Relaxed structures: F-43m ZrCoBi(110) on F-43m SiC(110)

1 cell of ZrCoBi(110) on 2 of SiC(110), with [1-10] along [001]; the film is strained by −0.2% and −0.2% in the plane and +0.3% along its normal. The learned potential PET-MAD placed the film on the substrate, for up to three pairs of terminations. DFT then relaxed up to 6 Å on each side of the interface, with the rest of the substrate held and the rest of the film rigid, and the same atoms of each slab alone.

The interface (11 Bi, 24 C, 11 Co, 24 Si and 11 Zr atoms), relaxed in r2SCAN+rVV10:
81
Lattice="0 4.3503 0 -6.1523 0 0 0 0 56" pbc="T T F"
C -3.079 1.129 7.573
C -0.002 1.129 7.573
Si -4.618 1.952 7.81
Si -1.542 1.952 7.81
Si -3.077 0.003 9.041
Si -0.001 0.003 9.041
C -4.616 3.291 9.079
C -1.54 3.291 9.079
C -3.078 1.085 10.624
C -0.002 1.085 10.624
Si -4.616 2.173 10.65
Si -1.539 2.173 10.65
Si -3.077 0.003 12.164
Si -0.001 0.003 12.164
C -4.616 3.267 12.168
C -1.54 3.267 12.168
C -3.076 1.088 13.703
C 0 1.088 13.703
Si -4.614 2.175 13.703
Si -1.538 2.175 13.703
Si -3.076 0 15.241
Si 0 0 15.241
C -4.614 3.263 15.241
C -1.538 3.263 15.241
C -3.076 1.088 16.779
C 0 1.088 16.779
Si -4.614 2.175 16.779
Si -1.538 2.175 16.779
Si -3.076 0 18.317
Si 0 0 18.317
C -4.614 3.263 18.317
C -1.538 3.263 18.317
C -3.075 1.088 19.86
C -0.001 1.087 19.853
Si -4.612 2.174 19.855
Si -1.54 2.176 19.858
C -4.608 3.26 21.389
C -1.545 3.259 21.403
Si -6.151 4.338 21.381
Si -3.079 4.348 21.398
C -6.151 1.131 22.887
Si -4.614 2.192 22.946
Si -1.548 2.152 22.944
C -3.087 1.079 22.963
Si -0.027 4.327 24.349
C -1.494 3.241 24.401
Si -3.071 4.242 24.433
C -4.671 3.279 24.468
Zr -5.874 2.16 26.156
Co -1.451 4.093 26.217
Bi -2.925 1.839 26.621
Bi -6.136 4.127 28.512
Co -4.6 1.925 28.675
Zr -3.054 4.052 28.715
Zr -6.123 1.913 30.766
Bi -3.047 1.893 30.836
Co -1.505 4.076 30.769
Co -4.584 1.903 32.984
Bi -6.126 4.077 32.982
Zr -3.049 4.078 32.984
Zr -6.125 1.903 35.171
Bi -3.05 1.901 35.169
Co -1.508 4.078 35.171
Co -4.584 1.903 37.357
Bi -6.126 4.077 37.356
Zr -3.049 4.078 37.357
Zr -6.125 1.903 39.544
Bi -3.05 1.901 39.542
Co -1.508 4.078 39.544
Co -4.584 1.903 41.731
Bi -6.126 4.077 41.729
Zr -3.049 4.078 41.731
Zr -6.142 1.902 43.878
Bi -3.066 1.903 43.928
Co -1.511 4.076 43.882
Bi -6.098 4.078 46.012
Co -4.623 1.902 46.112
Zr -3.029 4.076 46.16
Zr -0.009 1.905 48.119
Co -1.526 4.078 48.057
Bi -3.102 1.901 48.492

The strained slab of F-43m ZrCoBi(110) alone (11 Bi, 11 Co and 11 Zr atoms), relaxed in r2SCAN+rVV10:
33
Lattice="0 4.3503 0 -6.1523 0 0 0 0 35.84" pbc="T T F"
Bi -3.208 1.868 6.746
Zr -0.1 1.868 7.152
Co -1.561 4.043 7.202
Co -4.662 1.868 9.142
Zr -3.027 4.043 9.106
Bi -6.103 4.043 9.251
Bi -3.091 1.868 11.334
Zr -0.018 1.868 11.385
Co -1.532 4.043 11.38
Co -4.609 1.868 13.547
Bi -6.15 4.042 13.546
Zr -3.074 4.044 13.548
Zr -6.15 1.869 15.734
Bi -3.074 1.867 15.732
Co -1.532 4.044 15.734
Co -4.609 1.868 17.921
Bi -6.15 4.042 17.919
Zr -3.074 4.044 17.921
Zr -6.15 1.869 20.107
Bi -3.074 1.867 20.106
Co -1.532 4.044 20.107
Co -4.609 1.868 22.294
Bi -6.15 4.042 22.292
Zr -3.074 4.044 22.294
Zr -0.015 1.868 24.442
Co -1.536 4.042 24.445
Bi -3.09 1.868 24.491
Bi -6.122 4.044 26.576
Co -4.648 1.868 26.676
Zr -3.053 4.042 26.723
Co -1.551 4.043 28.62
Zr -0.034 1.871 28.683
Bi -3.126 1.866 29.056
